Relaxed structures: amorphous Fe55B20Co20Ta5

A learned potential made each cell by melting and quenching, and DFT then relaxed it at 0 K.

A cell of the glass, with its volume free (B19Co20Fe54Ta5), relaxed in r2SCAN:
98
Lattice="10.1629 0 0 0 10.1629 0 0 0 10.1629" pbc="T T T"
Fe 2.224 4.802 0.118
Fe 0.267 6.653 0.084
Fe 7.058 2.719 0.248
Ta 7.506 7.474 0.337
Co 1.212 0.854 0.378
Fe 2.829 7.44 0.386
Fe 8.864 10.034 0.372
Co 4.898 6.132 0.801
Fe 9.457 2.153 1.019
Fe 5.113 1.503 1.107
B 3.689 3.154 1.131
Co 7.373 5.002 1.158
B 2.512 9.692 1.25
B 3.005 1.356 1.343
Fe 4.747 8.615 1.361
B 7.531 1.192 1.515
Co 0.512 8.782 1.5
Co 1.65 2.954 1.7
Co 5.514 3.879 2.109
Fe 9.995 4.575 2.061
Fe 1.446 6.447 2.106
Co 9.115 6.821 2.114
Fe 6.739 9.567 2.145
Fe 3.379 4.979 2.191
B 8.728 8.795 2.199
B 3.896 6.923 2.524
Fe 8.002 3.211 2.692
Fe 6.151 6.464 2.71
Co 2.603 8.45 2.683
Fe 1.547 0.597 2.91
B 0.017 2.631 2.953
Fe 4.151 0.234 3.083
Fe 6.223 1.627 3.14
Fe 3.596 2.617 3.139
Ta 8.94 0.693 3.431
B 0.246 5.887 3.678
Fe 1.731 4.449 3.92
Fe 8.292 5.725 3.943
Co 7.609 8.237 3.873
Fe 4.909 8.151 3.958
Ta 0.122 8.22 4.062
B 6.228 9.841 4.129
Fe 2.482 6.734 4.236
Co 4.391 5.361 4.305
Co 1.221 2.254 4.538
Fe 6.238 3.757 4.548
B 4.772 1.888 4.69
Fe 9.352 3.696 4.718
B 3.001 1.178 4.764
Fe 2.682 9.164 4.81
Fe 6.256 6.443 5.192
Fe 6.966 1.274 5.306
Co 4.623 0.023 5.544
Fe 0.855 0.188 5.523
Fe 3.392 3.333 5.468
Fe 0.3 5.968 5.759
B 1.254 3.832 5.895
Fe 8.715 9.802 5.929
Co 8.439 7.432 5.953
B 1.785 7.621 6.013
Fe 6.512 8.86 6.009
Fe 2.637 5.484 6.206
Co 9.486 1.876 6.324
Fe 7.971 5.209 6.281
Ta 4.148 7.517 6.441
Co 7.477 3.075 6.607
Fe 4.998 2.097 6.757
Fe 1.947 1.96 6.925
Ta 5.247 4.693 7.034
Co 0.139 8.36 6.969
Fe 2.417 9.454 7.245
Fe 9.892 4.154 7.309
Fe 7.207 0.745 7.74
Fe 6.704 6.944 7.659
Fe 5.011 9.651 7.796
B 3.522 0.994 7.922
Co 2.474 4.1 7.966
Fe 10.033 0.409 8.124
Fe 1.675 6.82 8.064
Fe 9.218 6.463 8.165
Co 8.188 8.774 8.225
B 6.457 2.912 8.315
B 3.306 8.158 8.604
B 1.892 0.802 8.671
Fe 8.628 2.442 8.658
Fe 7.448 4.693 8.678
Fe 3.865 6.036 8.673
B 0.746 5.079 8.843
Co 5.212 1.571 8.986
Fe 0.74 2.737 9.139
B 5.922 5.884 9.279
Fe 5.247 7.904 9.289
Fe 1.228 8.907 9.367
Fe 3.077 2.359 9.538
Fe 3.588 9.984 9.735
Fe 5.043 3.988 9.778
Co 9.343 4.464 9.983
Fe 6.465 9.964 9.975

A cell of the glass, with its volume free (B21Co20Fe56Ta5), relaxed in r2SCAN:
102
Lattice="10.2832 0 0 0 10.2832 0 0 0 10.2832" pbc="T T T"
Co 8.324 5.288 0.033
Fe 7.765 9.132 0.04
Co 9.6 0.996 0.051
B 4.049 3.795 0.178
Fe 0.168 6.287 0.317
Fe 2.684 2.074 0.374
Co 10.185 8.712 0.4
B 6.071 1.133 0.742
Co 6.372 6.876 0.66
Fe 7.438 2.89 0.83
Fe 2.195 7.412 0.807
Ta 10.196 3.578 0.907
B 7.762 0.778 1.046
Fe 4.372 8.297 1.063
Co 1.821 9.954 1.081
Fe 4.28 0.477 1.689
Ta 3.988 5.563 1.737
Fe 5.059 2.925 1.809
Fe 6.45 9.377 1.864
Fe 6.724 5.012 1.992
Fe 2.211 3.659 2.137
Ta 8.487 7.431 2.055
Fe 9.126 10.03 2.149
Fe 0.984 1.472 2.214
B 2.938 8.886 2.313
B 3.134 1.903 2.543
Co 8.926 2.047 2.504
Fe 1.141 5.897 2.474
Co 9.071 4.941 2.779
Fe 6.592 1.205 2.866
Fe 5.758 7.27 2.867
Fe 0.861 8.525 2.921
B 3.802 3.353 3.462
Fe 3.385 7.335 3.59
B 4.433 1.542 3.736
Fe 2.629 10.275 3.713
Fe 7.305 3.441 3.789
Fe 4.88 9.555 3.794
B 9.33 9.088 3.886
Fe 5.035 5.12 3.975
Fe 10.282 3.278 4.066
Fe 7.35 6.135 4.12
Co 9.478 7.071 4.249
Co 0.366 0.455 4.274
Fe 2.454 4.776 4.31
B 0.383 5.341 4.338
Fe 7.261 8.958 4.271
Co 2.229 2.256 4.392
Fe 8.439 0.855 4.692
Fe 1.465 7.109 4.87
B 1.464 9.136 5.085
Fe 6.162 1.193 5.222
Co 5.505 7.346 5.23
Fe 4.582 3.244 5.404
B 0.471 1.977 5.599
Fe 9.018 5.093 5.573
Fe 3.876 0.857 5.779
Fe 6.525 4.758 5.805
B 5.499 9.468 5.775
Fe 3.43 8.707 5.854
Fe 9.682 8.973 5.863
Fe 8.098 2.867 5.956
Fe 3.442 5.963 6.149
B 9.982 6.968 6.197
Fe 1.655 0.391 6.446
Fe 7.755 7.233 6.426
Co 1.041 5.446 6.509
Ta 2.216 3.181 6.701
Co 7.429 9.688 6.678
Co 10.047 3.398 6.93
B 7.327 1.416 7.049
Fe 1.355 8.148 7.109
Ta 9.574 0.916 7.358
B 4.356 2.348 7.356
Fe 5.481 0.545 7.535
Fe 5.505 5.835 7.539
Fe 5.25 8.31 7.516
Fe 6.219 3.121 7.631
B 3.423 7.396 7.551
Co 7.938 4.924 7.777
Fe 9.707 6.647 8.196
Fe 3.12 1.116 8.316
Fe 3.863 4.13 8.401
Fe 9.084 8.928 8.409
B 6.811 9.175 8.536
Co 2.012 6.325 8.582
Co 0.273 4.572 8.794
Co 7.174 7.04 8.76
Fe 0.962 2.291 8.938
Fe 8.626 3.02 8.894
Fe 1.174 10.098 8.996
Fe 7.364 0.954 9.137
Fe 3.153 8.637 9.102
B 1.029 7.955 9.22
Fe 4.272 6.473 9.471
Co 5.064 2.259 9.586
B 5.671 8.186 9.603
Co 5.19 10.057 9.726
Fe 6.084 4.578 9.789
B 8.713 7.316 10.016
B 3.282 0.162 10.123
Fe 2.17 4.771 10.281

A cell of the glass, with its volume free (B19Co20Fe54Ta5), relaxed in r2SCAN:
98
Lattice="10.1499 0 0 0 10.1499 0 0 0 10.1499" pbc="T T T"
Co 9.913 1.52 0.185
Fe 5.559 0.513 0.393
B 5.137 2.631 0.483
Co 1.407 7.293 0.735
Ta 7.515 2.228 0.94
Fe 3.386 1.135 1.017
Fe 4.09 6.39 1.033
Fe 0.671 4.378 1.116
Fe 8.319 5.349 1.12
Fe 5.771 4.493 1.442
Fe 9.265 8.234 1.369
Fe 3.292 3.6 1.492
Fe 6.745 7.176 1.575
B 10.097 6.376 1.736
Fe 1.183 9.636 1.67
Co 4.729 8.654 1.949
Co 1.323 1.896 1.964
B 2.767 7.961 2.026
Ta 7.083 9.703 2.237
Co 9.338 3.089 2.421
Fe 2.156 5.762 2.356
B 4.718 0.407 2.498
Co 9.329 0.705 2.526
Fe 5.455 2.255 2.614
B 5.305 6.338 2.692
B 7.282 3.513 2.84
Co 7.033 5.432 3.231
Fe 1.058 7.628 3.334
B 9.697 9.08 3.275
Co 1.59 3.711 3.377
Fe 9.971 5.223 3.383
Fe 3.233 1.777 3.535
Fe 8.574 7.278 3.494
Fe 3.115 9.467 3.513
Fe 3.677 7.134 3.694
Ta 4.185 4.591 3.801
Fe 7.569 1.767 4.046
Fe 6.12 7.776 4.002
Co 1.051 0.137 4.277
B 6.331 3.661 4.348
Fe 5.462 0.093 4.407
Co 0.017 2.258 4.512
Fe 8.074 9.502 4.644
Fe 8.481 3.955 4.683
Fe 1.937 5.739 5.012
B 4.369 8.588 5.172
Fe 10.132 8.49 5.34
Fe 4.855 2.249 5.41
B 0.361 4.217 5.387
Fe 7.032 5.858 5.433
Fe 2.179 3.076 5.474
Co 9.56 6.056 5.517
Co 2.345 8.075 5.585
B 5.438 4.434 5.676
B 8.171 7.687 5.695
Fe 3.189 0.32 5.786
Fe 4.634 6.519 5.93
B 1.327 1.27 6.013
Co 9.518 0.665 6.206
B 8.718 2.458 6.155
Co 6.318 8.502 6.241
Fe 7.007 0.848 6.286
Co 6.908 3.254 6.39
B 5.071 0.149 6.633
Fe 3.713 4.384 6.817
B 2.796 6.457 6.849
Fe 8.79 4.455 7.254
Fe 1.364 9.701 7.332
Fe 10.05 7.301 7.412
Fe 4.022 8.495 7.368
Fe 8.565 9.159 7.429
Fe 2.812 2.064 7.479
Ta 1.269 4.81 7.526
Co 7.741 6.732 7.488
Fe 5.957 5.109 7.583
Fe 0.374 2.295 7.666
B 5.839 7.392 7.951
Fe 8.155 1.857 8.212
Ta 5.385 2.174 8.169
Fe 6.339 9.767 8.285
Co 1.912 7.462 8.383
B 9.791 0.478 8.484
Fe 4.027 6.41 8.563
Fe 3.898 0.25 8.689
B 8.114 5.427 9.074
Fe 6.898 3.818 9.338
Co 1.7 0.669 9.469
Fe 9.401 3.674 9.5
Fe 4.373 4.225 9.465
Fe 7.956 7.733 9.538
Fe 0.196 8.881 9.462
Fe 1.964 2.994 9.605
Fe 9.96 6.247 9.574
Fe 6.208 6.076 9.697
Co 2.26 5.351 9.833
Fe 5.413 8.311 9.853
Co 8.115 10.1 9.896
Fe 3.018 8.721 10.079

A cell of the glass, with its volume free (B21Co20Fe56Ta5), relaxed in r2SCAN:
102
Lattice="10.2698 0 0 0 10.2698 0 0 0 10.2698" pbc="T T T"
Fe 7.203 2.03 0.005
B 3.544 1.032 0.446
Fe 4.622 2.755 0.377
Fe 6.64 4.92 0.368
B 3.064 4.032 0.641
Fe 0.285 6.483 0.569
Co 3.997 7.984 0.566
Fe 0.714 0.321 0.787
Co 8.862 4.596 0.903
Fe 1.044 4.298 1.102
B 6.766 0.387 1.429
B 5.623 6.446 1.411
Fe 7.764 7.289 1.396
Fe 1.768 8.282 1.369
Fe 2.96 6.052 1.744
Co 8.753 0.78 1.94
Fe 5.739 8.78 1.903
Fe 2.512 2.132 1.967
Fe 4.947 4.367 2.009
Co 3.245 9.957 1.997
Fe 4.994 1.245 2.087
Fe 0.075 2.426 2.073
Fe 9.709 8.51 2.147
B 9.269 6.225 2.274
B 7.742 9.293 2.269
Fe 7.451 2.911 2.461
Fe 7.307 5.436 2.744
B 3.731 8.023 2.669
Fe 0.81 0.31 3.163
Fe 9.777 4.399 3.237
Fe 0.835 6.594 3.202
Co 1.917 4.397 3.312
Co 5.121 6.605 3.302
Co 6.715 0.367 3.483
B 5.714 2.38 3.632
B 3.864 4.99 3.632
Co 3.753 2.85 3.724
Fe 2.047 8.722 3.785
Fe 7.109 8.013 3.989
Fe 9.206 2.001 4.086
Fe 8.858 9.943 4.145
B 10.268 8.454 4.164
Fe 4.802 9.099 4.224
Fe 5.665 4.279 4.323
B 4.99 1.002 4.432
Fe 8.991 6.462 4.446
Fe 2.973 6.734 4.432
Fe 2.988 0.568 4.579
B 6.766 5.977 4.69
Fe 8.118 4.241 4.889
Ta 1.256 2.484 4.997
Ta 7.068 1.864 5.458
Fe 3.07 4.626 5.465
B 9.039 8.309 5.518
Fe 0.569 5.063 5.721
Fe 0.843 7.506 5.735
Fe 0.735 9.943 5.655
Fe 4.978 6.497 5.815
Co 7.268 9.526 5.864
B 9.29 2.961 6.037
Fe 3.245 8.71 6.045
Ta 4.204 2.554 6.082
B 5.562 8.401 6.277
Fe 7.338 7.062 6.352
Co 9.195 0.887 6.499
Fe 5.011 0.145 6.606
Fe 6.353 4.329 6.55
B 9.352 6.893 6.628
Fe 2.29 0.963 7.092
Fe 8.832 4.926 7.14
Fe 2.537 6.435 7.051
B 5.978 2.192 7.4
Fe 2.156 3.582 7.504
Fe 9.169 8.926 7.559
Co 0.176 2.556 7.661
Co 4.161 4.981 7.666
Co 1.637 8.739 7.73
Fe 7.975 2.805 7.787
B 3.489 9.806 7.886
Fe 6.97 0.568 8.052
Co 0.448 6.562 8.098
Co 6.65 8.599 8.077
Fe 6.244 5.988 8.218
Fe 4.342 7.913 8.228
Fe 0.464 0.393 8.631
B 8.813 1.099 8.569
Fe 4.18 1.511 8.588
Fe 5.757 3.56 8.811
B 3.604 3.679 9.133
B 7.87 4.379 9.061
Co 10.121 4.371 9.106
Ta 8.448 6.717 9.137
Fe 2.055 5.111 9.357
Co 2.297 7.319 9.501
Fe 1.958 2.363 9.718
Co 0.227 8.538 9.704
Co 2.642 9.889 9.673
Fe 4.39 5.598 9.999
Fe 6.099 7.545 10.005
Co 9.602 2.239 10.083
Fe 5.297 10.127 10.116
Ta 8.204 9.603 10.164
